Relaxed structures from a DFT study of Pt on Si's site next to a vacancy of Si in Si (Fd-3m)

They can include metastable forms, forms that only their symmetry keeps from distorting, and reference structures, such as a clean host or a free molecule. Many lattices were held, and may come from another functional. Learned potentials proposed many of the starting structures, and made any amorphous part.

A supercell with the defect (1 Pt and 214 Si atoms, charge -2), relaxed in r2SCAN:
215
Lattice="16.3327 0 0 0 0 16.3327 0 -16.3327 0" pbc="T T T"
Si 0.704 -15.662 0.69
Si 11.538 -15.646 0.674
Si 8.842 -12.965 0.672
Si 14.294 -12.938 0.684
Si 0.727 -10.256 0.697
Si 6.134 -10.232 0.691
Si 11.561 -10.215 0.681
Si 3.409 -7.49 0.683
Si 8.839 -7.478 0.681
Si 14.278 -7.474 0.684
Si 0.686 -4.758 0.68
Si 6.117 -4.736 0.671
Si 11.483 -4.679 0.682
Si 3.435 -2.037 0.666
Si 14.282 -2.035 0.681
Si 8.553 -1.753 0.695
Si 3.57 -13.097 0.758
Pt 6.806 0.001 1.36
Si 5.058 -14.579 2.027
Si 15.661 -14.298 2.041
Si 2.127 -11.654 2.04
Si 12.924 -11.575 2.042
Si 4.772 -8.855 2.041
Si 15.665 -8.859 2.038
Si 10.201 -8.843 2.039
Si 2.049 -6.118 2.041
Si 7.477 -6.1 2.031
Si 12.883 -6.077 2.025
Si 4.769 -3.368 2.05
Si 15.65 -3.395 2.038
Si 10.041 -3.235 1.964
Si 2.073 -0.687 2.048
Si 12.907 -0.671 2.031
Si 10.176 -14.296 2.056
Si 7.494 -11.597 2.051
Si 8.553 -15.666 3.114
Si 6.14 -1.748 3.109
Si 14.282 -15.652 3.396
Si 3.435 -15.637 3.398
Si 6.113 -12.961 3.401
Si 0.689 -12.933 3.405
Si 11.557 -12.94 3.401
Si 3.406 -10.217 3.404
Si 8.843 -10.212 3.399
Si 14.284 -10.204 3.4
Si 0.677 -7.478 3.399
Si 6.125 -7.476 3.395
Si 11.549 -7.46 3.394
Si 3.414 -4.75 3.397
Si 8.812 -4.686 3.367
Si 14.265 -4.743 3.393
Si 0.687 -2.036 3.397
Si 11.49 -2.006 3.367
Si 7.411 -3.233 4.594
Si 10.041 -0.603 4.596
Si 7.498 -14.292 4.733
Si 10.175 -6.075 4.731
Si 12.882 -3.369 4.73
Si 4.769 -0.689 4.729
Si 2.054 -14.293 4.754
Si 12.922 -14.289 4.761
Si 4.766 -11.579 4.754
Si 10.208 -11.568 4.763
Si 15.652 -11.567 4.76
Si 2.041 -8.845 4.759
Si 7.484 -8.842 4.757
Si 12.919 -8.83 4.754
Si 4.764 -6.113 4.759
Si 15.637 -6.112 4.753
Si 2.043 -3.4 4.761
Si 15.65 -0.677 4.756
Si 11.483 -15.653 6.039
Si 6.129 -4.676 6.037
Si 8.812 -2.006 6.047
Si 0.687 -15.651 6.119
Si 6.117 -15.643 6.097
Si 3.403 -12.93 6.126
Si 8.844 -12.939 6.114
Si 14.291 -12.934 6.127
Si 0.682 -10.209 6.129
Si 6.125 -10.213 6.119
Si 11.564 -10.199 6.121
Si 3.407 -7.484 6.125
Si 8.839 -7.459 6.105
Si 14.285 -7.478 6.12
Si 0.673 -4.758 6.119
Si 11.552 -4.746 6.107
Si 3.414 -2.036 6.111
Si 14.265 -2.032 6.104
Si 7.469 -6.076 7.437
Si 10.175 -3.37 7.436
Si 12.883 -0.664 7.438
Si 4.768 -14.295 7.481
Si 10.205 -14.289 7.477
Si 15.659 -14.294 7.49
Si 2.046 -11.573 7.494
Si 7.486 -11.575 7.481
Si 12.929 -11.565 7.485
Si 4.766 -8.852 7.489
Si 10.198 -8.83 7.474
Si 15.65 -8.843 7.484
Si 2.038 -6.122 7.483
Si 12.918 -6.111 7.472
Si 4.764 -3.398 7.474
Si 15.637 -3.392 7.473
Si 2.049 -0.68 7.479
Si 7.477 -0.67 7.461
Si 8.839 -15.653 8.838
Si 14.278 -15.656 8.835
Si 11.57 -12.934 8.849
Si 8.845 -10.205 8.842
Si 0.683 -7.489 8.849
Si 6.131 -7.474 8.835
Si 11.565 -7.479 8.84
Si 3.407 -4.764 8.845
Si 14.285 -4.759 8.839
Si 8.839 -4.744 8.82
Si 0.677 -2.038 8.839
Si 6.125 -2.034 8.837
Si 11.549 -2.033 8.82
Si 3.409 -15.655 8.851
Si 0.692 -12.94 8.864
Si 6.127 -12.937 8.852
Si 3.413 -10.219 8.864
Si 14.294 -10.21 8.85
Si 2.062 -14.3 10.234
Si 7.486 -14.299 10.217
Si 12.933 -14.294 10.216
Si 4.772 -11.589 10.234
Si 10.203 -11.569 10.209
Si 15.659 -11.574 10.215
Si 2.046 -8.854 10.215
Si 7.48 -8.859 10.22
Si 12.928 -8.844 10.205
Si 4.766 -6.128 10.213
Si 10.198 -6.113 10.191
Si 15.65 -6.123 10.204
Si 2.041 -3.398 10.206
Si 7.484 -3.396 10.203
Si 12.919 -3.393 10.191
Si 4.772 -0.68 10.216
Si 10.202 -0.678 10.203
Si 15.665 -0.677 10.219
Si 0.727 -15.669 11.616
Si 6.134 -15.663 11.593
Si 11.561 -15.653 11.576
Si 3.436 -12.963 11.618
Si 8.847 -12.935 11.581
Si 14.307 -12.941 11.582
Si 6.141 -10.257 11.618
Si 0.693 -10.222 11.583
Si 11.572 -10.21 11.571
Si 3.413 -7.503 11.58
Si 8.845 -7.481 11.566
Si 14.294 -7.49 11.571
Si 0.682 -4.768 11.57
Si 6.125 -4.758 11.574
Si 11.565 -4.76 11.56
Si 3.406 -2.043 11.578
Si 8.843 -2.038 11.573
Si 14.284 -2.039 11.565
Si 10.197 -14.296 12.944
Si 2.059 -11.587 12.948
Si 12.938 -11.575 12.936
Si 4.772 -8.873 12.95
Si 15.659 -8.854 12.935
Si 10.203 -8.849 12.93
Si 2.046 -6.134 12.934
Si 7.486 -6.12 12.935
Si 12.929 -6.124 12.926
Si 4.766 -3.393 12.94
Si 10.208 -3.402 12.929
Si 15.652 -3.399 12.928
Si 12.924 -0.681 12.936
Si 4.799 -14.327 13.008
Si 15.678 -14.3 12.951
Si 7.481 -11.657 13.018
Si 2.128 -0.679 13.015
Si 7.494 -0.69 12.958
Si 14.294 -15.655 14.298
Si 8.842 -15.644 14.326
Si 0.729 -12.964 14.325
Si 11.568 -12.932 14.293
Si 3.435 -10.257 14.324
Si 8.847 -10.22 14.296
Si 14.307 -10.221 14.302
Si 0.692 -7.503 14.301
Si 6.127 -7.491 14.298
Si 11.569 -7.488 14.295
Si 3.403 -4.765 14.292
Si 8.845 -4.753 14.3
Si 14.291 -4.766 14.295
Si 0.689 -2.044 14.294
Si 6.113 -2.04 14.322
Si 11.557 -2.04 14.301
Si 3.57 -15.729 14.458
Si 6.2 -13.1 14.461
Si 2.121 -14.327 15.688
Si 12.924 -14.296 15.657
Si 4.799 -11.647 15.688
Si 10.197 -11.583 15.657
Si 15.678 -11.59 15.661
Si 2.062 -8.873 15.661
Si 7.486 -8.856 15.66
Si 12.933 -8.855 15.655
Si 4.768 -6.12 15.656
Si 10.205 -6.116 15.65
Si 15.659 -6.129 15.655
Si 2.054 -3.393 15.654
Si 7.498 -3.372 15.653
Si 12.922 -3.4 15.65
Si 10.176 -0.695 15.656
Si 15.661 -0.68 15.659
Si 7.472 -14.585 15.946
Si 5.058 -0.666 15.94
